Relaxed structures: Ba3In5

One point defect at a time was put into Ba3In5: In vacancy (10-fold site); In-on-Ba antisite (18-fold site); Ba vacancy (14-fold site). The perfect cell has 32 atoms. Its lattice was held, and the atoms relaxed.

Ba3In5 (P63/mmc), relaxed in r2SCAN:
{"group": "P6_3/mmc", "cell": {"a": 6.387, "c": 15.448}, "sites": [["Ba", "2a", 0, 0, 0], ["Ba", "4f", "1/3", "2/3", 0.6286], ["In", "4f", "1/3", "2/3", 0.0996], ["In", "6h", 0.158, 0.316, 0.25]]}

Ba3In5 (P63/mmc), relaxed in PBEsol:
{"group": "P6_3/mmc", "cell": {"a": 6.283, "c": 15.217}, "sites": [["Ba", "2a", 0, 0, 0], ["Ba", "4f", "1/3", "2/3", 0.6299], ["In", "4f", "1/3", "2/3", 0.0963], ["In", "6h", 0.1589, 0.3177, 0.25]]}

Ba3In5 (P63/mmc), relaxed in r2SCAN+SOC:
{"group": "P6_3/mmc", "cell": {"a": 6.384, "c": 15.436}, "sites": [["Ba", "2a", 0, 0, 0], ["Ba", "4f", "1/3", "2/3", 0.1286], ["In", "4f", "1/3", "2/3", 0.5997], ["In", "6h", 0.1579, 0.3158, 0.75]]}

A neutral In vacancy (10-fold site) in Ba3In5 (P63/mmc), 32-atom cell, relaxed in r2SCAN:
{"group": "Amm2", "cell": {"a": 30.896, "b": 6.387, "c": 11.063}, "sites": [["Ba", "4c", 0.0613, 0, 0.6624], ["Ba", "4c", 0.1228, 0, 0.9951], ["Ba", "4c", 0.1903, 0, 0.3281], ["Ba", "4c", 0.3134, 0, 0.3293], ["Ba", "4c", 0.3715, 0, 0.0013], ["Ba", "4c", 0.4394, 0, 0.6851], ["In", "2a", 0, 0, 0.154], ["In", "4c", 0.0756, 0, 0.3288], ["In", "4c", 0.1761, 0, 0.6624], ["In", "4c", 0.2513, 0, 0.8373], ["In", "4c", 0.3275, 0, 0.6607], ["In", "4c", 0.4288, 0, 0.3495], ["In", "4d", 0, 0.2378, 0.9164], ["In", "4e", 0.5, 0.2274, 0.9383], ["In", "8f", 0.2518, 0.2381, 0.0744]]}

A neutral In vacancy (10-fold site) in Ba3In5 (P63/mmc), 32-atom cell, relaxed in PBEsol:
{"group": "Amm2", "cell": {"a": 30.433, "b": 6.283, "c": 10.883}, "sites": [["Ba", "4c", 0.0607, 0, 0.6619], ["Ba", "4c", 0.1223, 0, 0.9939], ["Ba", "4c", 0.1907, 0, 0.3261], ["Ba", "4c", 0.3123, 0, 0.3272], ["Ba", "4c", 0.3704, 0, 0.0009], ["Ba", "4c", 0.4398, 0, 0.6914], ["In", "2a", 0, 0, 0.1542], ["In", "4c", 0.0771, 0, 0.3283], ["In", "4c", 0.1742, 0, 0.6604], ["In", "4c", 0.2509, 0, 0.8345], ["In", "4c", 0.3288, 0, 0.6584], ["In", "4c", 0.4259, 0, 0.3554], ["In", "4d", 0, 0.239, 0.9156], ["In", "4e", 0.5, 0.2325, 0.9437], ["In", "8f", 0.2515, 0.2392, 0.0729]]}

A neutral In vacancy (10-fold site) in Ba3In5 (P63/mmc), 32-atom cell, relaxed in r2SCAN+SOC:
{"group": "Amm2", "cell": {"a": 30.872, "b": 6.384, "c": 11.058}, "sites": [["Ba", "4c", 0.0606, 0, 0.3154], ["Ba", "4c", 0.1284, 0, 0.9987], ["Ba", "4c", 0.1865, 0, 0.6706], ["Ba", "4c", 0.3097, 0, 0.6717], ["Ba", "4c", 0.3772, 0, 0.0047], ["Ba", "4c", 0.4386, 0, 0.3375], ["In", "2b", 0.5, 0, 0.8459], ["In", "4c", 0.071, 0, 0.6512], ["In", "4c", 0.1726, 0, 0.3391], ["In", "4c", 0.2487, 0, 0.1626], ["In", "4c", 0.3239, 0, 0.3375], ["In", "4c", 0.4244, 0, 0.6711], ["In", "4d", 0, 0.2272, 0.062], ["In", "4e", 0.5, 0.2376, 0.0835], ["In", "8f", 0.2482, 0.238, 0.9255]]}

A neutral In-on-Ba antisite (18-fold site) in Ba3In5 (P63/mmc), 32-atom cell, relaxed in r2SCAN:
{"group": "P-3m1", "cell": {"a": 6.387, "c": 30.896}, "sites": [["Ba", "1b", 0, 0, 0.5], ["Ba", "2c", 0, 0, 0.2514], ["Ba", "2d", "1/3", "2/3", 0.0585], ["Ba", "2d", "1/3", "2/3", 0.186], ["Ba", "2d", "1/3", "2/3", 0.5639], ["Ba", "2d", "1/3", "2/3", 0.6839], ["In", "1a", 0, 0, 0], ["In", "2d", "1/3", "2/3", 0.3011], ["In", "2d", "1/3", "2/3", 0.4504], ["In", "2d", "1/3", "2/3", 0.7966], ["In", "2d", "1/3", "2/3", 0.9459], ["In", "6i", 0.1574, 0.3148, 0.3758], ["In", "6i", 0.1576, 0.3151, 0.8719]]}

A neutral In-on-Ba antisite (18-fold site) in Ba3In5 (P63/mmc), 32-atom cell, relaxed in PBEsol:
{"group": "P-3m1", "cell": {"a": 6.283, "c": 30.433}, "sites": [["Ba", "1b", 0, 0, 0.5], ["Ba", "2c", 0, 0, 0.2527], ["Ba", "2d", "1/3", "2/3", 0.0599], ["Ba", "2d", "1/3", "2/3", 0.1853], ["Ba", "2d", "1/3", "2/3", 0.5644], ["Ba", "2d", "1/3", "2/3", 0.6835], ["In", "1a", 0, 0, 0], ["In", "2d", "1/3", "2/3", 0.2993], ["In", "2d", "1/3", "2/3", 0.4519], ["In", "2d", "1/3", "2/3", 0.7954], ["In", "2d", "1/3", "2/3", 0.9488], ["In", "6i", 0.1583, 0.3166, 0.3757], ["In", "6i", 0.1586, 0.3173, 0.8726]]}

A neutral In-on-Ba antisite (18-fold site) in Ba3In5 (P63/mmc), 32-atom cell, relaxed in r2SCAN+SOC:
{"group": "P-3m1", "cell": {"a": 6.384, "c": 30.872}, "sites": [["Ba", "1b", 0, 0, 0.5], ["Ba", "2c", 0, 0, 0.2515], ["Ba", "2d", "1/3", "2/3", 0.0584], ["Ba", "2d", "1/3", "2/3", 0.186], ["Ba", "2d", "1/3", "2/3", 0.5638], ["Ba", "2d", "1/3", "2/3", 0.684], ["In", "1a", 0, 0, 0], ["In", "2d", "1/3", "2/3", 0.3011], ["In", "2d", "1/3", "2/3", 0.4503], ["In", "2d", "1/3", "2/3", 0.7966], ["In", "2d", "1/3", "2/3", 0.9458], ["In", "6i", 0.1573, 0.3146, 0.3758], ["In", "6i", 0.1575, 0.3149, 0.8719]]}

A neutral Ba vacancy (14-fold site) in Ba3In5 (P63/mmc), 32-atom cell, relaxed in r2SCAN:
31
Lattice="6.3871 0 0 -3.1936 5.5314 0 0 0 30.8956" pbc="T T T"
Ba 0 0 0.508
In 3.194 1.844 1.548
In 1.526 0.881 3.822
In 4.862 0.881 3.822
In 3.194 3.77 3.822
Ba 0 3.688 5.523
In 3.194 1.844 6.154
Ba 0 0 7.562
In 0 3.688 9.175
Ba 3.194 1.844 9.658
In 0 1.752 11.524
In -1.676 4.655 11.524
In 1.676 4.655 11.524
Ba 3.194 1.844 13.42
In 0 3.688 13.864
Ba 0 0 15.393
In 3.194 1.844 16.974
Ba 0 3.688 17.414
In 1.516 0.875 19.312
In 4.871 0.875 19.312
In 3.194 3.78 19.312
Ba 0 3.688 21.203
In 3.194 1.844 21.651
Ba 0 0 23.177
In 0 3.688 24.753
Ba 3.194 1.844 25.206
In 0 1.751 27.097
In -1.677 4.656 27.097
In 1.677 4.656 27.097
Ba 3.194 1.844 28.953
In 0 3.688 29.474

A neutral Ba vacancy (14-fold site) in Ba3In5 (P63/mmc), 32-atom cell, relaxed in PBEsol:
31
Lattice="6.2835 0 0 -3.1417 5.4416 0 0 0 30.4331" pbc="T T T"
Ba 0 0 0.442
In 3.142 1.814 1.451
In 1.506 0.869 3.743
In 4.778 0.869 3.743
In 3.142 3.703 3.743
Ba 0 3.628 5.425
In 3.142 1.814 6.092
Ba 0 0 7.466
In 0 3.628 8.978
Ba 3.142 1.814 9.526
In 0 1.734 11.347
In -1.64 4.575 11.347
In 1.64 4.575 11.347
Ba 3.142 1.814 13.2
In 0 3.628 13.706
Ba 0 0 15.174
In 3.142 1.814 16.674
Ba 0 3.628 17.173
In 1.5 0.866 19.028
In 4.783 0.866 19.028
In 3.142 3.71 19.028
Ba 0 3.628 20.881
In 3.142 1.814 21.385
Ba 0 0 22.793
In 0 3.628 24.344
Ba 3.142 1.814 24.863
In 0 1.739 26.722
In -1.635 4.572 26.722
In 1.635 4.572 26.722
Ba 3.142 1.814 28.492
In 0 3.628 29.154

A neutral Ba vacancy (14-fold site) in Ba3In5 (P63/mmc), 32-atom cell, relaxed in r2SCAN+SOC:
31
Lattice="6.3841 0 0 -3.1921 5.5288 0 0 0 30.8725" pbc="T T T"
Ba 0 0 0.51
In 3.192 1.843 1.549
In 1.524 0.88 3.82
In 4.86 0.88 3.82
In 3.192 3.769 3.82
Ba 0 3.686 5.518
In 3.192 1.843 6.148
Ba 0 0 7.557
In 0 3.686 9.169
Ba 3.192 1.843 9.649
In 0 1.751 11.514
In -1.676 4.654 11.514
In 1.676 4.654 11.514
Ba 3.192 1.843 13.41
In 0 3.686 13.852
Ba 0 0 15.382
In 3.192 1.843 16.962
Ba 0 3.686 17.4
In 1.515 0.875 19.296
In 4.869 0.875 19.296
In 3.192 3.779 19.296
Ba 0 3.686 21.188
In 3.192 1.843 21.633
Ba 0 0 23.167
In 0 3.686 24.736
Ba 3.192 1.843 25.185
In 0 1.75 27.076
In -1.677 4.654 27.076
In 1.677 4.654 27.076
Ba 3.192 1.843 28.933
In 0 3.686 29.45
